Relaxed structures: Pnma NiGe(001) on R-3m KNdS2(10-14)

6 cells of NiGe(001) on 3 of KNdS2(10-14), with [1-20] along [20-2-1]; the film is strained by +4.6% and −4.3% in the plane and +0.3% along its normal. The learned potential PET-MAD placed the film on the substrate, for up to three pairs of terminations. DFT then relaxed up to 6 Å on each side of the interface, with the rest of the substrate held and the rest of the film rigid, and the same atoms of each slab alone.

The interface (48 Ge, 18 K, 18 Nd, 48 Ni and 36 S atoms), relaxed in r2SCAN+rVV10:
168
Lattice="0 8.7373 0 -12.5163 0 0 0 0 40.96" pbc="T T F"
S -12.514 1.05 6.517
S -8.342 1.05 6.517
S -4.17 1.05 6.517
K -10.427 7.376 6.575
K -6.254 7.376 6.575
K -2.082 7.376 6.575
Nd -10.431 2.894 6.775
Nd -6.259 2.894 6.775
Nd -2.087 2.894 6.775
S -8.344 4.919 6.815
S -4.171 4.919 6.815
S 0.001 4.919 6.815
S -10.431 3.065 9.586
S -6.259 3.065 9.586
S -2.087 3.065 9.586
K -8.345 0.676 9.7
K -4.173 0.676 9.7
K -0.001 0.676 9.7
Nd -8.346 5.086 9.685
Nd -4.174 5.086 9.685
Nd -0.002 5.086 9.685
S -10.434 7.044 9.844
S -6.262 7.044 9.844
S -2.09 7.044 9.844
S -8.344 5.183 12.62
S -4.172 5.183 12.62
S 0 5.183 12.62
K -10.43 2.761 12.777
K -6.258 2.761 12.777
K -2.086 2.761 12.777
Nd -10.43 7.129 12.777
Nd -6.258 7.129 12.777
Nd -2.086 7.129 12.777
S -8.344 0.339 12.934
S -4.172 0.339 12.934
S 0 0.339 12.934
S -10.43 7.175 15.634
S -6.258 7.175 15.634
S -2.086 7.175 15.634
Nd -8.344 0.384 15.791
Nd -4.172 0.384 15.791
Nd 0 0.384 15.791
K -8.344 4.753 15.791
K -4.172 4.753 15.791
K 0 4.753 15.791
S -10.43 2.331 15.948
S -6.258 2.331 15.948
S -2.086 2.331 15.948
S -8.316 0.467 18.624
S -4.182 0.452 18.649
K -6.274 6.744 18.639
S -12.503 0.456 18.671
K -2.034 6.784 18.747
Nd -10.409 2.431 18.772
Nd -2.087 2.373 18.84
Nd -6.25 2.453 18.817
S -0.003 4.319 18.914
S -4.134 4.376 18.929
K -10.42 6.749 18.916
S -8.339 4.329 19.089
K -8.276 0.005 21.645
S -10.406 2.385 21.607
S -6.324 6.363 21.566
S -6.121 2.532 21.713
K -4.274 0.043 21.788
S -2.182 2.51 21.789
Nd -12.505 4.349 21.767
Nd -4.062 4.605 21.758
S -1.897 6.426 21.824
K -12.427 0.094 21.949
Nd -8.384 4.332 22.134
S -10.428 6.224 22.142
Ge -6.46 6.322 23.872
Ge -11 2.998 24.076
Ge -5.227 2.965 24.126
Ge -0.933 6.175 24.107
Ni -2.807 2.764 24.297
Ni -10.982 5.51 24.306
Ge -2.594 0.403 24.427
Ge -9.07 0.153 24.666
Ni -4.586 5.215 24.731
Ni -8.869 2.513 24.85
Ni -0.502 3.981 24.829
Ni -6.804 8.451 24.842
Ni -8.581 6.636 24.851
Ni -6.989 4.277 24.971
Ni -0.493 8.318 24.981
Ni -4.658 1.018 25.275
Ni -2.65 7.01 25.419
Ni -10.985 1.086 25.462
Ge -0.73 1.826 25.726
Ge -10.957 7.422 25.708
Ge -6.888 1.859 25.83
Ge -9.168 4.633 25.776
Ge -2.603 4.622 25.756
Ge -4.893 7.422 25.758
Ge -11.821 4.863 26.708
Ge -3.359 2.051 26.876
Ge -5.565 4.829 26.883
Ge -7.681 7.732 26.927
Ge -9.611 2.048 27.077
Ge -1.304 7.837 27.123
Ni -3.591 8.439 27.511
Ni -11.915 2.594 27.55
Ni -5.619 2.561 27.646
Ni -7.759 5.478 27.567
Ni -1.497 5.54 27.608
Ni -9.875 8.487 27.581
Ni -3.57 4.08 28.049
Ni -9.909 4.151 28.049
Ni -11.847 6.88 28.005
Ni -5.679 6.942 28.039
Ni -7.698 1.113 28.131
Ni -1.506 1.21 28.104
Ge -11.753 0.543 28.745
Ge -3.404 6.4 28.741
Ge -5.429 0.51 28.769
Ge -7.55 3.468 28.755
Ge -1.267 3.499 28.765
Ge -9.608 6.426 28.753
Ge -9.037 0.276 29.827
Ge -2.778 0.276 29.827
Ge -11.123 3.189 29.827
Ge -4.864 3.189 29.827
Ge -6.95 6.101 29.827
Ge -0.692 6.101 29.827
Ni -8.846 2.594 30.463
Ni -2.588 2.594 30.463
Ni -10.932 5.506 30.463
Ni -4.674 5.506 30.463
Ni -6.76 8.419 30.463
Ni -0.502 8.419 30.463
Ni -10.912 1.15 31.041
Ni -4.654 1.15 31.041
Ni -6.74 4.062 31.041
Ni -0.482 4.062 31.041
Ni -8.826 6.975 31.041
Ni -2.568 6.975 31.041
Ge -6.917 1.753 31.594
Ge -0.658 1.753 31.594
Ge -9.003 4.666 31.594
Ge -2.744 4.666 31.594
Ge -11.089 7.578 31.594
Ge -4.83 7.578 31.594
Ge -9.631 2.051 32.795
Ge -3.373 2.051 32.795
Ge -11.717 4.964 32.795
Ge -5.459 4.964 32.795
Ge -7.545 7.876 32.795
Ge -1.287 7.876 32.795
Ni -11.877 2.665 33.319
Ni -5.619 2.665 33.319
Ni -7.705 5.578 33.319
Ni -1.447 5.578 33.319
Ni -9.791 8.49 33.319
Ni -3.533 8.49 33.319
Ni -7.664 1.242 33.798
Ni -1.406 1.242 33.798
Ni -9.75 4.154 33.798
Ni -3.492 4.154 33.798
Ni -11.836 7.066 33.798
Ni -5.578 7.066 33.798
Ge -11.716 0.594 34.345
Ge -5.457 0.594 34.345
Ge -7.543 3.507 34.345
Ge -1.285 3.507 34.345
Ge -9.629 6.419 34.345
Ge -3.371 6.419 34.345

The strained slab of Pnma NiGe(001) alone (48 Ge and 48 Ni atoms), relaxed in r2SCAN+rVV10:
96
Lattice="0 8.7373 0 -12.5163 0 0 0 0 24" pbc="T T F"
Ge -9.049 0.298 6.87
Ge -2.778 0.306 6.863
Ge -11.124 3.217 6.864
Ge -4.879 3.209 6.871
Ge -6.952 6.13 6.864
Ge -0.709 6.12 6.872
Ni -8.889 2.579 7.505
Ni -2.636 2.587 7.505
Ni -10.981 5.498 7.504
Ni -4.717 5.491 7.505
Ni -6.808 8.41 7.504
Ni -0.544 8.402 7.505
Ni -10.929 1.18 7.987
Ni -4.664 1.17 7.987
Ni -6.758 4.093 7.988
Ni -0.492 4.082 7.988
Ni -8.837 6.997 7.986
Ni -2.587 7.007 7.988
Ge -6.922 1.778 8.465
Ge -0.672 1.771 8.466
Ge -9.016 4.686 8.466
Ge -2.75 4.691 8.465
Ge -11.094 7.603 8.467
Ge -4.845 7.597 8.467
Ge -9.632 2.063 9.681
Ge -3.373 2.062 9.681
Ge -11.717 4.975 9.681
Ge -5.46 4.975 9.681
Ge -7.545 7.887 9.681
Ge -1.288 7.888 9.681
Ni -11.906 2.653 10.262
Ni -5.647 2.654 10.264
Ni -7.734 5.565 10.262
Ni -1.474 5.566 10.264
Ni -9.819 8.479 10.264
Ni -3.562 8.478 10.262
Ni -7.717 1.215 10.82
Ni -1.459 1.215 10.821
Ni -9.803 4.127 10.821
Ni -3.545 4.127 10.82
Ni -11.889 7.04 10.82
Ni -5.632 7.04 10.821
Ge -11.685 0.624 11.466
Ge -5.427 0.624 11.466
Ge -7.513 3.536 11.466
Ge -1.254 3.536 11.466
Ge -9.599 6.449 11.466
Ge -3.341 6.449 11.466
Ge -9.01 0.32 12.538
Ge -2.752 0.32 12.538
Ge -11.096 3.232 12.538
Ge -4.838 3.232 12.538
Ge -6.924 6.144 12.538
Ge -0.666 6.144 12.538
Ni -8.82 2.637 13.174
Ni -2.562 2.637 13.174
Ni -10.906 5.549 13.174
Ni -4.648 5.549 13.174
Ni -6.734 8.462 13.174
Ni -0.476 8.462 13.174
Ni -10.886 1.193 13.751
Ni -4.628 1.193 13.751
Ni -6.714 4.105 13.751
Ni -0.455 4.105 13.751
Ni -8.8 7.018 13.751
Ni -2.542 7.018 13.751
Ge -6.89 1.796 14.304
Ge -0.632 1.796 14.304
Ge -8.976 4.709 14.304
Ge -2.718 4.709 14.304
Ge -11.062 7.621 14.304
Ge -4.804 7.621 14.304
Ge -9.605 2.095 15.506
Ge -3.347 2.095 15.506
Ge -11.691 5.007 15.506
Ge -5.433 5.007 15.506
Ge -7.519 7.92 15.506
Ge -1.261 7.92 15.506
Ni -11.851 2.708 16.029
Ni -5.593 2.708 16.029
Ni -7.679 5.621 16.029
Ni -1.421 5.621 16.029
Ni -9.765 8.533 16.029
Ni -3.507 8.533 16.029
Ni -7.638 1.285 16.508
Ni -1.38 1.285 16.508
Ni -9.724 4.197 16.508
Ni -3.466 4.197 16.508
Ni -11.81 7.11 16.508
Ni -5.552 7.11 16.508
Ge -11.689 0.637 17.055
Ge -5.431 0.637 17.055
Ge -7.517 3.55 17.055
Ge -1.259 3.55 17.055
Ge -9.603 6.462 17.055
Ge -3.345 6.462 17.055
